Relaxed structures: P4/mmm MnIr(110) on I4/mmm Sm2O2Te(102)

4 cells of MnIr(110) on 1 of Sm2O2Te(102), with [1-10] along [010]; the film is strained by +4.1% and +3.5% in the plane and −4.1% along its normal. The learned potential PET-MAD placed the film on the substrate, for up to three pairs of terminations. DFT then relaxed up to 6 Å on each side of the interface, with the rest of the substrate held and the rest of the film rigid, and the same atoms of each slab alone.

The interface (24 Ir, 24 Mn, 22 O, 22 Sm and 11 Te atoms), relaxed in r2SCAN+rVV10:
103
Lattice="3.9914 0 0 0 14.9798 0 0 0 43.2" pbc="T T F"
Sm 1.993 13.075 7.406
O 3.987 13.971 7.66
Te 3.976 10.525 7.758
O 0.002 6.775 7.896
Sm 1.994 7.651 8.43
Sm 0.001 4.845 9.018
Te 1.984 2.161 9.387
O 1.997 5.758 9.494
O 1.993 13.316 9.481
Sm 3.988 14.254 9.909
Sm 1.993 11.31 10.507
O 3.99 12.274 11.048
Te 0.014 8.514 11.052
O 0 4.826 11.172
Sm 1.995 5.678 11.745
Sm 3.99 2.775 12.12
O 1.996 3.7 12.67
O 1.996 11.19 12.67
Te 1.996 14.934 12.67
Sm 0 12.151 13.276
Sm 1.996 9.164 13.753
O 0 2.636 14.359
Te 0 6.381 14.359
O 0 10.126 14.359
Sm 1.996 3.598 14.964
Sm 0 0.611 15.442
O 1.996 1.573 16.047
O 1.996 9.062 16.047
Te 1.996 12.807 16.047
Sm 0 10.024 16.653
Sm 1.996 7.037 17.13
O 0 0.509 17.736
Te 0 4.254 17.736
O 0 7.999 17.736
Sm 1.996 1.471 18.342
Sm 0 13.464 18.819
O 1.996 6.936 19.425
Te 1.996 10.68 19.425
O 1.996 14.425 19.425
Sm 0 7.9 20.058
Sm 1.996 4.985 20.651
O 0 13.45 21.093
O 0 5.897 21.2
Te 0 2.131 21.43
Sm 1.996 14.315 21.712
Sm 0 11.3 21.977
O 1.996 12.278 22.645
Te 1.996 8.546 22.715
O 1.996 5.038 22.977
Sm 0 6.047 23.544
Sm 1.996 3.083 24.096
O 0 10.982 24.104
O 0 3.979 24.698
Sm 1.996 11.295 24.798
Te 1.996 14.969 25.089
Mn 0 3.929 26.689
Mn 0 0.11 26.989
Ir 1.996 1.971 26.981
Ir 1.996 5.902 26.995
Mn 0 7.666 26.95
Ir 1.996 13.203 27.092
Ir 1.996 9.479 27.168
Mn 0 11.366 27.182
Ir 0 2.074 28.749
Mn 1.996 3.901 28.74
Ir 0 5.717 28.763
Mn 1.996 0.165 28.903
Mn 1.996 7.587 28.91
Ir 0 9.477 28.892
Mn 1.996 11.378 28.915
Ir 0 13.281 28.878
Mn 0 0.186 30.722
Ir 1.996 2.051 30.702
Mn 0 3.888 30.686
Ir 1.996 5.719 30.713
Mn 0 7.586 30.73
Mn 0 11.372 30.746
Ir 1.996 9.48 30.755
Ir 1.996 13.258 30.753
Mn 1.996 0.138 32.606
Ir 0 2.01 32.606
Mn 1.996 3.883 32.606
Ir 0 5.755 32.606
Mn 1.996 7.628 32.606
Ir 0 9.5 32.606
Mn 1.996 11.373 32.606
Ir 0 13.245 32.606
Mn 0 0.138 34.456
Ir 1.996 2.01 34.456
Mn 0 3.883 34.456
Ir 1.996 5.755 34.456
Mn 0 7.628 34.456
Ir 1.996 9.5 34.456
Mn 0 11.373 34.456
Ir 1.996 13.245 34.456
Mn 1.996 0.138 36.305
Ir 0 2.01 36.305
Mn 1.996 3.883 36.305
Ir 0 5.755 36.305
Mn 1.996 7.628 36.305
Ir 0 9.5 36.305
Mn 1.996 11.373 36.305
Ir 0 13.245 36.305

The strained slab of P4/mmm MnIr(110) alone (24 Ir and 24 Mn atoms), relaxed in r2SCAN+rVV10:
48
Lattice="3.9914 0 0 0 14.9798 0 0 0 22.4" pbc="T T F"
Mn 0.004 0.086 6.482
Mn 0.004 3.832 6.482
Mn 0.004 7.576 6.482
Mn 0.004 11.321 6.482
Ir 2 1.958 6.614
Ir 2 5.703 6.614
Ir 2 9.448 6.614
Ir 2 13.193 6.614
Mn 2 0.086 8.392
Ir 0.004 1.959 8.357
Mn 2 3.831 8.392
Ir 0.004 5.704 8.357
Mn 2 7.576 8.392
Ir 0.004 9.449 8.357
Mn 2 11.321 8.392
Ir 0.004 13.194 8.357
Mn 0.004 0.086 10.247
Mn 0.004 3.831 10.247
Mn 0.004 7.576 10.247
Mn 0.004 11.321 10.247
Ir 2 1.959 10.258
Ir 2 5.704 10.258
Ir 2 9.449 10.258
Ir 2 13.193 10.258
Mn 2 0.086 12.125
Ir 0.004 1.959 12.125
Mn 2 3.831 12.125
Ir 0.004 5.704 12.125
Mn 2 7.576 12.125
Ir 0.004 9.449 12.125
Mn 2 11.321 12.125
Ir 0.004 13.194 12.125
Mn 0.004 0.086 13.974
Ir 2 1.959 13.974
Mn 0.004 3.831 13.974
Ir 2 5.704 13.974
Mn 0.004 7.576 13.974
Ir 2 9.449 13.974
Mn 0.004 11.321 13.974
Ir 2 13.194 13.974
Mn 2 0.086 15.823
Ir 0.004 1.959 15.823
Mn 2 3.831 15.823
Ir 0.004 5.704 15.823
Mn 2 7.576 15.823
Ir 0.004 9.449 15.823
Mn 2 11.321 15.823
Ir 0.004 13.194 15.823
